Relaxed structures: Fm-3m Al(111) on P-421c Pd4S(110)

12 cells of Al(111) on 2 of Pd4S(110), with [10-1] along [001]; the film is strained by −0.5% and −0.6% in the plane and +0.6% along its normal. The learned potential PET-MAD placed the film on the substrate, for up to three pairs of terminations. DFT then relaxed up to 6 Å on each side of the interface, with the rest of the substrate held and the rest of the film rigid, and the same atoms of each slab alone.

The interface (Al72Pd64S16), relaxed in r2SCAN+rVV10:
152
Lattice="5.5993 0 0 0 14.5257 0 0 0 40.32" pbc="T T F"
Pd 1.875 1.464 6.905
Pd 4.67 2.163 6.905
Pd 1.875 8.727 6.905
Pd 4.67 9.425 6.905
S 0.028 0.013 7.225
S 2.823 3.621 7.228
S 0.028 7.275 7.225
S 2.823 10.884 7.228
Pd 4.616 5.175 7.516
Pd 1.818 5.726 7.522
Pd 4.616 12.438 7.516
Pd 1.818 12.988 7.522
Pd 3.698 0.371 8.728
Pd 0.9 3.263 8.722
Pd 3.698 7.634 8.728
Pd 0.9 10.526 8.722
Pd 0.899 0.399 9.352
Pd 3.705 3.235 9.35
Pd 0.899 7.662 9.352
Pd 3.705 10.498 9.35
Pd 1.94 5.16 10.398
Pd 4.741 5.733 10.398
Pd 1.94 12.422 10.398
Pd 4.741 12.995 10.398
S 2.792 0.013 10.844
S 5.597 3.621 10.84
S 2.792 7.275 10.844
S 5.597 10.884 10.84
Pd 4.706 1.502 11.274
Pd 1.909 2.132 11.274
Pd 4.706 8.764 11.274
Pd 1.909 9.395 11.274
Pd 3.682 4.069 12.345
Pd 0.882 6.826 12.345
Pd 3.682 11.332 12.345
Pd 0.882 14.088 12.345
Pd 0.882 4.069 12.96
Pd 3.682 6.826 12.96
Pd 0.882 11.332 12.96
Pd 3.682 14.088 12.96
Pd 1.918 1.508 14.031
Pd 4.717 2.123 14.031
Pd 1.918 8.771 14.031
Pd 4.717 9.386 14.031
S 0 0 14.468
S 2.8 3.631 14.468
S 0 7.263 14.468
S 2.8 10.894 14.468
Pd 4.717 5.14 14.905
Pd 1.918 5.754 14.905
Pd 4.717 12.403 14.905
Pd 1.918 13.017 14.905
Pd 3.704 0.441 15.888
Pd 0.893 3.191 15.904
Pd 3.747 7.715 15.981
Pd 0.925 10.424 15.973
Pd 0.808 0.529 16.645
Pd 3.605 3.096 16.64
Pd 0.887 7.725 16.693
Pd 3.666 10.423 16.687
Pd 1.754 5.129 17.648
Pd 4.575 5.575 17.642
Pd 1.753 12.527 17.616
Pd 4.556 13.011 17.651
S 2.708 0.106 17.867
S 5.499 3.398 17.92
S 2.79 7.229 17.986
S 5.562 10.861 18
Pd 1.506 1.882 19.914
Pd 4.306 1.891 19.914
Pd 2.852 9.119 19.898
Pd 0.05 9.169 19.896
Pd 2.915 4.306 20.012
Pd 1.435 6.727 19.983
Pd 4.227 11.544 20.012
Pd 0.109 13.961 19.993
Pd 0.109 4.298 20.086
Pd 4.262 6.729 20.069
Pd 1.45 11.547 20.097
Pd 2.9 13.989 20.092
Al 0.097 1.077 21.861
Al 2.9 1.102 21.909
Al 1.518 3.478 21.926
Al 4.29 3.482 21.94
Al 2.85 5.918 21.943
Al 1.45 8.352 21.864
Al 4.261 8.366 21.895
Al 0.045 10.735 21.948
Al 2.864 10.726 21.936
Al 0.071 5.931 21.985
Al 1.483 13.181 21.981
Al 4.31 13.167 21.955
Al 1.48 0.265 24.203
Al 4.289 0.259 24.203
Al 0.087 2.667 24.193
Al 2.886 2.671 24.206
Al 1.484 5.092 24.22
Al 4.274 5.093 24.221
Al 0.073 7.526 24.208
Al 2.869 7.527 24.193
Al 1.47 9.929 24.202
Al 4.271 9.931 24.207
Al 0.075 12.349 24.227
Al 2.88 12.349 24.222
Al 1.478 1.864 26.52
Al 4.278 1.864 26.52
Al 0.078 4.285 26.52
Al 2.878 4.285 26.52
Al 1.478 6.706 26.52
Al 4.278 6.706 26.52
Al 0.078 9.127 26.52
Al 2.878 9.127 26.52
Al 1.478 11.548 26.52
Al 4.278 11.548 26.52
Al 0.078 13.969 26.52
Al 2.878 13.969 26.52
Al 0.078 1.057 28.83
Al 2.878 1.057 28.83
Al 1.478 3.478 28.83
Al 4.278 3.478 28.83
Al 0.078 5.899 28.83
Al 2.878 5.899 28.83
Al 1.478 8.32 28.83
Al 4.278 8.32 28.83
Al 0.078 10.741 28.83
Al 2.878 10.741 28.83
Al 1.478 13.162 28.83
Al 4.278 13.162 28.83
Al 1.48 0.247 31.135
Al 4.279 0.247 31.135
Al 0.08 2.668 31.135
Al 2.879 2.668 31.135
Al 1.48 5.089 31.135
Al 4.279 5.089 31.135
Al 0.08 7.51 31.135
Al 2.879 7.51 31.135
Al 1.48 9.931 31.135
Al 4.279 9.931 31.135
Al 0.08 12.351 31.135
Al 2.879 12.351 31.135
Al 1.476 1.856 33.461
Al 4.276 1.856 33.461
Al 0.076 4.277 33.461
Al 2.876 4.277 33.461
Al 1.476 6.698 33.461
Al 4.276 6.698 33.461
Al 0.076 9.119 33.461
Al 2.876 9.119 33.461
Al 1.476 11.54 33.461
Al 4.276 11.54 33.461
Al 0.076 13.961 33.461
Al 2.876 13.961 33.461

The strained slab of Fm-3m Al(111) alone (Al72), relaxed in r2SCAN+rVV10:
72
Lattice="5.5993 0 0 0 14.5257 0 0 0 25.6" pbc="T T F"
Al 0.082 1.056 7.014
Al 2.882 1.056 7.014
Al 1.482 3.477 7.014
Al 4.282 3.477 7.014
Al 0.082 5.898 7.014
Al 2.882 5.898 7.014
Al 1.482 8.319 7.014
Al 4.282 8.319 7.014
Al 0.082 10.74 7.014
Al 2.882 10.74 7.014
Al 1.482 13.161 7.014
Al 4.282 13.161 7.014
Al 1.483 0.248 9.34
Al 4.283 0.248 9.34
Al 0.084 2.669 9.34
Al 2.883 2.669 9.34
Al 1.483 5.09 9.34
Al 4.283 5.09 9.34
Al 0.084 7.511 9.34
Al 2.883 7.511 9.34
Al 1.483 9.932 9.34
Al 4.283 9.932 9.34
Al 0.084 12.353 9.34
Al 2.883 12.353 9.34
Al 1.48 1.864 11.646
Al 4.28 1.864 11.646
Al 0.081 4.285 11.646
Al 2.88 4.285 11.646
Al 1.48 6.705 11.646
Al 4.28 6.705 11.646
Al 0.081 9.127 11.646
Al 2.88 9.127 11.646
Al 1.48 11.547 11.646
Al 4.28 11.547 11.646
Al 0.081 13.968 11.646
Al 2.88 13.968 11.646
Al 0.081 1.057 13.956
Al 2.88 1.057 13.956
Al 1.48 3.478 13.956
Al 4.28 3.478 13.956
Al 0.081 5.899 13.956
Al 2.88 5.899 13.956
Al 1.48 8.319 13.956
Al 4.28 8.319 13.956
Al 0.081 10.741 13.956
Al 2.88 10.741 13.956
Al 1.48 13.161 13.956
Al 4.28 13.161 13.956
Al 1.482 0.247 16.261
Al 4.282 0.247 16.261
Al 0.082 2.667 16.261
Al 2.882 2.667 16.261
Al 1.482 5.088 16.261
Al 4.282 5.088 16.261
Al 0.082 7.509 16.261
Al 2.882 7.509 16.261
Al 1.482 9.93 16.261
Al 4.282 9.93 16.261
Al 0.082 12.351 16.261
Al 2.882 12.351 16.261
Al 1.479 1.856 18.586
Al 4.278 1.856 18.586
Al 0.079 4.277 18.586
Al 2.879 4.277 18.586
Al 1.479 6.698 18.586
Al 4.278 6.698 18.586
Al 0.079 9.119 18.586
Al 2.879 9.119 18.586
Al 1.479 11.54 18.586
Al 4.278 11.54 18.586
Al 0.079 13.961 18.586
Al 2.879 13.961 18.586
